Relaxed surfaces of Ca5Bi3 (P63/mcm)

Miller indices refer to the conventional cell with roughly a = 9.1 Å, c = 7.1 Å. A slab's termination, or an adsorbate's site, needn't be the most stable one. Unless it was free, the lattice is the bulk crystal's, which may come from another functional.

A (10-12) slab (24 Bi and 40 Ca atoms, net moment 3.9 μB), relaxed in r2SCAN+rVV10:
64
Lattice="9.161 0 0 0 17.3633 0 0 0 27.1943" pbc="T T F"
Bi 1.589 6.299 7.589
Bi 2.991 14.981 7.589
Ca 4.313 0.376 8.122
Ca 0.268 9.057 8.122
Ca 7.966 5.341 8.31
Ca 5.775 14.023 8.31
Bi 5.512 3.42 8.604
Bi 8.229 12.101 8.604
Ca 2.334 3.718 9.05
Ca 4.338 6.655 9.08
Ca 2.246 12.4 9.05
Ca 0.242 15.337 9.08
Ca 7.948 1.889 9.902
Ca 5.794 10.57 9.902
Bi 1.731 0.824 10.057
Bi 2.85 9.506 10.057
Bi 7.241 7.772 10.326
Bi 6.501 16.454 10.326
Ca 1.093 6.827 11.144
Ca 3.488 15.509 11.144
Ca 4.569 1.892 11.419
Ca 0.011 10.574 11.419
Bi 3.564 5.026 12.006
Bi 1.017 13.707 12.006
Ca 6.873 5.08 12.124
Ca 6.868 13.762 12.124
Ca 4.588 8.13 12.47
Ca 9.154 16.812 12.47
Ca 1.087 3.237 12.748
Ca 3.493 11.919 12.748
Bi 7.336 2.141 13.245
Bi 6.406 10.823 13.245
Bi 2.755 0.629 13.95
Bi 1.825 9.311 13.95
Ca 8.074 8.216 14.447
Ca 5.668 16.897 14.447
Ca 4.573 3.323 14.724
Ca 0.007 12.004 14.724
Ca 2.288 6.373 15.071
Ca 2.293 15.054 15.071
Bi 5.597 6.427 15.188
Bi 8.144 15.109 15.188
Ca 9.15 0.879 15.776
Ca 4.592 9.56 15.776
Ca 8.068 4.626 16.05
Ca 5.673 13.307 16.05
Bi 1.92 3.68 16.869
Bi 2.66 12.362 16.869
Bi 6.311 1.947 17.138
Bi 7.43 10.629 17.138
Ca 3.367 0.882 17.292
Ca 1.213 9.564 17.292
Ca 4.823 4.797 18.114
Ca 6.827 7.734 18.144
Ca 8.919 13.479 18.114
Ca 6.915 16.416 18.144
Bi 3.649 8.033 18.59
Bi 0.932 16.715 18.59
Ca 1.195 6.111 18.885
Ca 3.386 14.793 18.885
Ca 8.893 2.395 19.073
Ca 4.848 11.077 19.073
Bi 7.572 5.153 19.606
Bi 6.169 13.835 19.606

A (10-10) slab (12 Bi and 20 Ca atoms, net moment 3.9 μB), relaxed in r2SCAN+rVV10 with the first 12 atoms held:
32
Lattice="7.0508 0 0 0 9.161 0 0 0 28.9051" pbc="T T F"
Bi 1.763 2.797 12.354
Bi 5.288 6.364 12.354
Ca 0 0 12.799
Ca 3.525 0 12.799
Ca 5.288 3.436 13.461
Ca 1.763 5.725 13.461
Bi 5.288 1.013 15.444
Ca 1.763 2.292 15.444
Ca 5.288 6.869 15.444
Bi 1.763 8.148 15.444
Ca 5.288 3.436 17.426
Ca 1.763 5.725 17.426
Ca 5.288 2.825 7.338
Ca 1.763 6.336 7.338
Bi 1.763 3.267 7.433
Bi 5.288 5.894 7.433
Ca 1.763 1.197 9.615
Ca 5.288 7.964 9.615
Ca 0 4.58 10.078
Ca 3.525 4.58 10.078
Bi 5.288 1.774 10.461
Bi 1.763 7.387 10.461
Ca 0 0 18.132
Ca 3.525 0 18.132
Bi 1.763 2.805 18.489
Bi 5.288 6.356 18.489
Bi 5.288 1.755 20.511
Bi 1.763 7.406 20.511
Ca 0 4.58 20.694
Ca 3.525 4.58 20.694
Ca 1.763 1.289 21.29
Ca 5.288 7.872 21.29

A (21-31) slab (24 Bi and 40 Ca atoms, net moment 7.6 μB), relaxed in r2SCAN+rVV10:
64
Lattice="11.5601 0 0 4.971 16.0644 0 0 0 26.2174" pbc="T T F"
Bi 5.52 0.045 7.564
Ca 13.218 14.242 7.626
Bi 10.669 0.37 7.86
Ca 5.921 10.328 7.854
Ca 7.166 15.45 7.924
Ca 8.57 7.263 8.367
Bi 14.631 11.383 8.553
Ca 11.74 5.741 8.739
Ca 8.046 1.401 9.365
Bi 7.139 12.736 9.435
Ca 4.219 2.033 9.594
Ca 2.85 8.327 9.843
Bi 9.188 4.454 10.02
Ca 15.925 14.289 10.13
Bi 2.836 4.855 10.192
Bi 6.109 8.03 10.154
Ca 11.741 2.284 10.273
Bi 11.08 8.423 10.346
Ca 9.939 14.604 10.272
Ca 8.762 10.478 10.599
Ca 6.13 4.868 10.886
Ca 12.768 11.582 10.973
Ca 4.933 10.858 11.338
Bi 2.333 0.271 11.407
Bi 6.255 1.636 12.092
Ca 8.643 6.993 12.188
Ca 12.635 6.322 12.489
Ca 7.133 13.305 12.64
Bi 10.462 12.748 12.729
Ca 12.865 15.161 12.818
Ca 3.566 3.346 13.134
Ca 9.335 3.393 13.084
Bi 14.045 9.406 13.053
Bi 15.387 13.398 13.164
Ca 5.007 7.643 13.4
Bi 7.41 10.056 13.489
Ca 10.739 9.499 13.577
Ca 0.267 0.417 13.729
Ca 9.23 15.81 14.029
Bi 6.646 5.104 14.125
Bi 10.568 6.468 14.81
Ca 12.94 11.946 14.88
Ca 5.104 11.222 15.245
Ca 6.771 1.871 15.332
Ca 9.11 12.326 15.618
Ca 12.72 4.455 15.945
Ca 7.933 8.2 15.945
Bi 6.792 14.381 15.872
Bi 10.065 1.884 16.026
Ca 13.508 8.514 16.087
Bi 11.763 14.774 16.063
Bi 3.713 2.286 16.197
Ca 15.022 14.477 16.374
Ca 8.683 4.706 16.624
Bi 10.733 10.068 16.782
Ca 4.856 5.338 16.852
Ca 1.161 0.999 17.479
Bi 14.801 11.421 17.665
Ca 9.302 15.541 17.85
Ca 10.706 7.354 18.294
Bi 2.232 6.369 18.358
Ca 11.952 12.476 18.363
Ca 4.654 8.561 18.591
Bi 7.381 6.695 18.654

A (11-22) slab (24 Bi and 40 Ca atoms, net moment 3.9 μB), relaxed in r2SCAN+rVV10:
64
Lattice="11.5601 0 0 0 15.8673 0 0 0 24.9597" pbc="T T F"
Bi 8.336 0 7.744
Bi 7.378 4.858 7.911
Bi 7.378 11.009 7.911
Ca 2.564 1.958 8.024
Ca 2.564 13.909 8.024
Ca 9.889 2.744 8.062
Ca 9.889 13.123 8.062
Ca 4.271 5.269 8.272
Ca 4.271 10.598 8.272
Bi 1.031 4.748 8.396
Ca 7.451 7.934 8.443
Bi 1.031 11.119 8.396
Ca 1.279 7.934 8.585
Bi 0.471 0 9.06
Ca 6.549 2.008 9.213
Ca 6.549 13.859 9.213
Bi 4.44 7.934 9.963
Ca 10.283 5.891 10.382
Ca 10.283 9.977 10.382
Bi 4.012 3.069 10.822
Bi 4.012 12.798 10.822
Ca 9.361 0 10.994
Ca 6.488 5.301 11.024
Ca 6.488 10.566 11.024
Ca 0.626 2.631 11.064
Ca 0.626 13.237 11.064
Ca 3.57 0 11.169
Bi 8.946 3.094 11.432
Bi 8.946 12.774 11.432
Ca 2.623 5.933 11.717
Ca 2.623 9.934 11.717
Bi 8.32 7.934 11.825
Bi 0.951 0 13.135
Ca 6.649 2.001 13.242
Ca 6.649 13.866 13.242
Bi 0.325 4.84 13.528
Bi 0.325 11.027 13.528
Ca 5.701 7.934 13.791
Ca 2.783 2.632 13.936
Ca 8.645 5.303 13.895
Ca 8.645 10.564 13.895
Ca 2.783 13.235 13.936
Ca 11.471 7.934 13.966
Bi 5.26 4.864 14.137
Bi 5.26 11.003 14.137
Ca 10.548 2.043 14.578
Ca 10.548 13.824 14.578
Bi 4.831 0 14.997
Ca 2.722 5.926 15.747
Ca 2.722 9.942 15.747
Bi 8.8 7.934 15.899
Ca 7.992 0 16.374
Ca 1.821 0 16.516
Bi 8.24 3.186 16.564
Bi 8.24 12.682 16.564
Ca 5.001 2.664 16.687
Ca 5.001 13.203 16.687
Ca 10.943 5.19 16.898
Ca 6.707 5.976 16.936
Ca 6.707 9.892 16.936
Ca 10.943 10.678 16.898
Bi 1.894 3.075 17.049
Bi 1.894 12.792 17.049
Bi 0.935 7.934 17.216

A (22-41) slab (30 Bi and 50 Ca atoms, net moment 5.9 μB), relaxed in r2SCAN+rVV10:
80
Lattice="15.8673 0 0 7.9336 14.8268 0 0 0 25.9111" pbc="T T F"
Bi 10.945 9.368 7.613
Bi 20.89 9.494 7.592
Ca 7.967 8.611 7.821
Ca 13.14 14.594 7.814
Bi 7.985 5.326 8.121
Ca 10.1 12.349 8.181
Ca 21.388 12.681 8.209
Ca 10.231 3.099 8.56
Ca 5.66 3.309 8.703
Bi 7.859 0.925 8.801
Ca 13.729 9.36 9.014
Ca 18.086 9.427 8.966
Bi 2.977 1.251 9.406
Ca 10.625 6.7 9.426
Ca 5.309 6.81 9.382
Bi 12.936 1.148 9.545
Ca 15.904 12.597 9.574
Bi 12.762 12.374 9.867
Bi 18.932 12.368 9.942
Ca 13.602 4.357 10.023
Ca 18.213 4.543 10.122
Ca 15.888 0.857 10.39
Bi 7.918 12.275 10.365
Ca 10.48 10.033 10.807
Ca 21.258 10.095 10.763
Ca 10.12 0.472 11.056
Bi 7.941 8.135 11.188
Ca 5.816 0.622 11.277
Ca 7.95 4.811 11.346
Bi 18.895 7.828 11.686
Bi 12.841 7.853 11.748
Bi 10.945 4.096 11.77
Bi 4.976 4.028 11.854
Ca 10.54 13.401 12.04
Ca 21.165 13.408 12.02
Bi 15.886 3.937 12.21
Ca 15.877 7.771 12.378
Ca 13.78 11.331 12.56
Ca 17.978 11.287 12.593
Ca 13.207 1.929 12.885
Ca 2.66 1.946 13.026
Ca 5.823 7.415 13.318
Ca 10.021 7.371 13.351
Ca 7.924 10.932 13.533
Bi 7.915 14.765 13.701
Ca 13.261 5.301 13.871
Ca 18.503 5.295 13.891
Bi 12.856 14.607 14.141
Bi 18.825 14.674 14.057
Bi 10.96 10.85 14.163
Bi 20.773 10.874 14.225
Ca 10.051 3.254 14.634
Ca 15.851 13.891 14.565
Bi 15.86 10.567 14.723
Ca 5.747 3.404 14.855
Ca 18.41 8.608 15.148
Ca 13.321 8.669 15.104
Ca 15.846 3.019 15.521
Bi 15.883 6.428 15.546
Ca 21.455 14.159 15.789
Ca 10.199 14.346 15.888
Bi 4.869 6.335 15.969
Bi 11.039 6.329 16.044
Ca 7.897 6.105 16.337
Bi 2.931 2.727 16.366
Bi 12.89 2.625 16.505
Ca 18.492 11.892 16.529
Ca 13.176 12.003 16.485
Ca 5.715 9.275 16.945
Ca 10.072 9.342 16.897
Bi 8.009 2.951 17.11
Ca 10.207 0.567 17.208
Ca 5.636 0.777 17.351
Ca 18.28 6.022 17.702
Ca 13.701 6.353 17.73
Bi 15.816 13.376 17.79
Ca 10.66 4.109 18.097
Ca 15.834 10.092 18.09
Bi 18.779 9.208 18.319
Bi 12.856 9.335 18.298

A (11-20) slab (18 Bi and 30 Ca atoms, net moment 5.9 μB), relaxed in r2SCAN+rVV10:
48
Lattice="7.0508 0 0 0 15.8673 0 0 0 28.7614" pbc="T T F"
Ca 3.364 2.83 7.761
Ca 3.364 13.037 7.761
Bi 2.16 0 8.388
Ca 5.622 5.646 8.66
Ca 5.622 10.221 8.66
Bi 1.728 4.978 9.232
Bi 1.728 10.889 9.232
Ca 5.107 0 9.846
Ca 1.948 7.934 9.907
Bi 5.282 3.041 10.383
Bi 5.282 12.826 10.383
Ca 1.523 2.055 10.782
Ca 1.523 13.812 10.782
Bi 5.306 7.934 10.858
Ca 3.51 5.235 12.014
Ca 3.51 10.632 12.014
Ca 0 5.319 12.103
Ca 0 10.548 12.103
Bi 1.795 7.934 13.123
Ca 5.265 2.048 13.302
Ca 5.265 13.82 13.302
Bi 1.726 3.032 13.832
Bi 1.726 12.836 13.832
Ca 5.195 7.934 14.273
Ca 1.67 0 14.488
Bi 5.252 4.902 14.93
Bi 5.252 10.965 14.93
Ca 1.74 5.886 15.459
Ca 1.74 9.981 15.459
Bi 5.32 0 15.638
Ca 3.525 2.614 16.658
Ca 7.035 2.699 16.747
Ca 7.035 13.169 16.747
Ca 3.525 13.253 16.658
Bi 1.781 0 17.903
Ca 5.048 5.878 17.979
Ca 5.048 9.989 17.979
Bi 1.756 4.893 18.378
Bi 1.756 10.975 18.378
Ca 5.474 0 18.855
Ca 1.581 7.934 18.916
Bi 5.254 2.955 19.529
Bi 5.254 12.912 19.529
Ca 2.097 2.288 20.102
Ca 2.097 13.58 20.102
Bi 5.685 7.934 20.374
Ca 6.889 5.103 21
Ca 6.889 10.764 21

A (22-41) slab (30 Bi and 50 Ca atoms, net moment 6 μB), relaxed in r2SCAN+rVV10 with the first 34 atoms held:
80
Lattice="15.8673 0 0 7.9336 14.8268 0 0 0 27.5454" pbc="T T F"
Bi 4.844 4.165 11.803
Bi 11.023 4.165 11.803
Bi 12.777 7.831 11.929
Bi 18.957 7.831 11.929
Ca 10.578 13.412 11.866
Ca 21.156 13.412 11.866
Ca 15.867 7.675 12.41
Ca 13.885 11.382 12.41
Ca 17.849 11.382 12.41
Bi 15.867 3.927 12.537
Ca 2.645 1.938 12.956
Ca 13.223 1.938 12.956
Bi 7.934 14.775 13.374
Ca 5.951 7.321 13.501
Ca 9.916 7.321 13.501
Ca 7.934 11.027 13.501
Ca 13.223 5.291 14.045
Ca 18.512 5.291 14.045
Bi 11.023 10.871 13.982
Bi 20.711 10.871 13.982
Bi 12.777 14.537 14.108
Bi 18.957 14.537 14.108
Ca 5.951 3.261 14.589
Ca 9.916 3.261 14.589
Ca 15.867 14.381 14.588
Bi 15.867 10.633 14.715
Ca 13.223 8.644 15.134
Ca 18.512 8.644 15.134
Bi 15.867 6.654 15.552
Ca 15.867 2.906 15.68
Ca 9.916 14.027 15.679
Ca 21.819 14.027 15.679
Bi 3.09 2.75 16.16
Bi 12.777 2.75 16.16
Ca 13.103 14.557 7.687
Ca 10.008 13.22 8.21
Bi 7.956 5.228 8.259
Ca 21.402 13.475 8.328
Ca 10.223 3.075 8.588
Bi 7.845 0.883 8.738
Ca 5.579 3.26 8.684
Ca 15.903 12.537 9.375
Bi 2.997 1.291 9.553
Bi 12.902 1.43 9.632
Bi 12.682 12.107 9.569
Bi 19.011 12.197 9.658
Ca 5.547 6.612 9.762
Ca 10.345 6.568 9.758
Bi 7.851 12.224 10.158
Ca 13.65 4.67 10.264
Ca 18.098 4.738 10.271
Ca 15.874 1.076 10.399
Ca 10.591 10.049 10.884
Ca 21.102 10.079 10.875
Ca 10.026 0.399 11.115
Bi 7.938 8.243 11.242
Ca 5.931 0.582 11.294
Ca 7.942 4.368 11.44
Bi 4.916 6.458 16.184
Ca 13.233 12.035 16.202
Ca 18.521 11.962 16.176
Bi 10.908 6.515 16.271
Ca 7.851 5.916 16.589
Ca 5.736 9.816 16.986
Ca 10.115 9.902 17.005
Bi 8.034 2.635 17.098
Ca 10.573 0.483 17.283
Ca 5.27 0.733 17.403
Ca 18.228 5.884 17.683
Ca 15.877 9.544 17.658
Ca 13.658 6.161 17.813
Bi 15.889 13.214 18.004
Ca 10.725 4.038 18.126
Bi 18.806 9.118 18.413
Bi 12.924 9.26 18.382
Bi 20.714 13.156 18.445
Bi 11.037 13.248 18.468
Ca 7.943 12.747 18.661
Ca 18.265 11.877 19.704
Ca 13.501 11.98 19.71

A (21-32) slab (30 Bi and 50 Ca atoms, net moment 6 μB), relaxed in r2SCAN+rVV10:
80
Lattice="11.5601 0 0 2.9593 19.4074 0 0 0 25.6792" pbc="T T F"
Ca 1.757 1.263 7.192
Bi 10.256 0.345 7.376
Bi 1.503 4.382 7.626
Ca 3.185 10.689 7.715
Bi 4.994 0.64 7.906
Ca 3.058 6.987 7.855
Ca 6.403 12.006 8.07
Ca 7.666 2.424 8.174
Bi 5.671 8.845 8.315
Ca 3.473 14.765 8.454
Ca 9.121 14.739 8.707
Ca 10.662 18.341 8.692
Bi 8.873 5.22 8.816
Bi 12.268 9.093 8.756
Ca 8.972 8.501 8.897
Ca 6.241 17.611 9.066
Ca 11.044 2.656 9.533
Bi 12.066 15.475 9.702
Ca 3.395 3.281 9.776
Bi 8.964 11.836 9.791
Ca 12.192 12.177 9.86
Ca 11.678 6.17 9.994
Ca 13.941 18.254 10.097
Ca 6.171 6.393 10.34
Bi 3.995 12.281 10.417
Bi 1.879 0.659 10.853
Ca 5.309 0.508 11.157
Bi 8.541 0.977 11.248
Bi 8.284 16.579 11.239
Ca 2.671 9.407 11.272
Ca 6.501 10.13 11.328
Ca 6.274 14.183 11.353
Ca 8.774 4.238 11.867
Bi 5.508 3.782 12.021
Bi 8.546 7.626 12.189
Ca 10.142 13.963 12.178
Ca 2.316 14.81 12.3
Bi 12.121 4.225 12.524
Ca 10.035 10.287 12.529
Ca 10.881 17.744 12.811
Ca 5.257 17.75 12.868
Ca 3.143 5.799 13.15
Bi 12.617 11.861 13.155
Ca 10.862 1.276 13.379
Ca 3.036 2.123 13.501
Bi 4.633 8.46 13.491
Bi 7.67 12.304 13.658
Ca 4.404 11.848 13.812
Ca 6.905 1.904 14.326
Ca 6.677 5.956 14.351
Ca 10.508 6.679 14.407
Bi 4.637 15.11 14.431
Bi 7.854 18.915 14.44
Ca 7.869 15.578 14.522
Bi 11.299 15.427 14.826
Bi 9.184 3.806 15.263
Ca 7.007 9.693 15.339
Ca 13.757 17.24 15.583
Ca 13.06 9.917 15.685
Ca 0.986 3.909 15.82
Bi 4.214 4.251 15.888
Ca 9.783 12.805 15.903
Bi 1.112 0.611 15.977
Ca 2.135 13.431 16.146
Ca 9.897 17.883 16.614
Ca 4.206 7.585 16.783
Bi 12.47 6.994 16.924
Bi 4.305 10.866 16.864
Ca 4.057 1.347 16.972
Ca 5.476 17.153 16.987
Ca 9.706 1.322 17.225
Bi 7.507 7.241 17.364
Ca 5.513 13.663 17.505
Ca 6.775 4.081 17.609
Ca 10.12 9.1 17.824
Bi 8.184 15.446 17.773
Ca 9.993 5.397 17.964
Bi 11.676 11.705 18.053
Bi 2.923 15.741 18.303
Ca 11.421 14.823 18.487

A (0001) slab (12 Bi and 20 Ca atoms, net moment 2 μB), relaxed in r2SCAN+rVV10:
32
Lattice="9.161 0 0 -4.5805 7.9336 0 0 0 29.1215" pbc="T T F"
Ca 0 5.289 7.656
Bi -1.708 3.121 9.153
Bi 2.732 4.894 9.153
Bi -1.024 7.852 9.153
Ca 6.821 0.037 9.603
Ca 1.202 2.008 9.603
Ca 5.718 5.888 9.603
Ca 4.58 2.645 10.776
Ca 0 5.289 11.078
Bi 5.576 0.029 12.797
Bi 1.818 3.09 12.797
Bi 6.348 4.815 12.797
Ca -1.127 1.979 12.863
Ca 3.43 5.968 12.863
Ca -2.303 7.92 12.863
Ca 4.58 2.645 14.504
Ca 0 5.289 14.618
Ca 6.883 0.014 16.259
Ca 1.151 1.966 16.259
Bi -1.767 3.119 16.324
Bi 2.763 4.844 16.324
Ca 5.707 5.954 16.259
Bi -0.996 7.905 16.324
Ca 4.58 2.645 18.043
Ca 0 5.289 18.346
Ca -1.138 2.045 19.519
Ca 3.378 5.926 19.519
Ca -2.24 7.896 19.519
Bi 5.604 0.081 19.969
Bi 1.849 3.04 19.969
Bi 6.289 4.813 19.969
Ca 4.58 2.645 21.465

A (10-11) slab (12 Bi and 20 Ca atoms, net moment 3.8 μB), relaxed in r2SCAN+rVV10:
32
Lattice="9.161 0 0 4.5805 10.6139 0 0 0 25.5622" pbc="T T F"
Bi 6.143 8.91 8.037
Ca 12.648 10.498 7.975
Ca 4.122 6.472 8.392
Bi 3.618 3.329 8.707
Ca 4.038 0.149 8.926
Ca 6.737 3.724 9.101
Bi 10.886 8.297 9.435
Ca 7.97 7.419 10.216
Ca 1.193 2.358 10.398
Bi 7.467 1.33 10.929
Ca 4.653 8.986 10.99
Bi 5.567 5.83 11.483
Ca 11.417 5.973 11.544
Ca 4.559 2.664 11.821
Bi 7.37 10.47 12.002
Ca 10.377 9.691 12.59
Ca 7.945 4.361 12.972
Bi 1.791 3.582 13.56
Ca 9.182 0.773 13.742
Ca 6.905 8.079 14.018
Bi 3.594 8.222 14.08
Bi 6.274 2.108 14.633
Ca 4.508 5.065 14.573
Ca 3.388 1.08 15.164
Ca 10.352 6.632 15.346
Bi 7.436 5.755 16.127
Ca 11.585 10.327 16.461
Ca 9.703 3.289 16.636
Bi 0.963 0.108 16.855
Ca 5.039 7.58 17.17
Bi 3.018 5.141 17.526
Ca 5.674 3.554 17.587
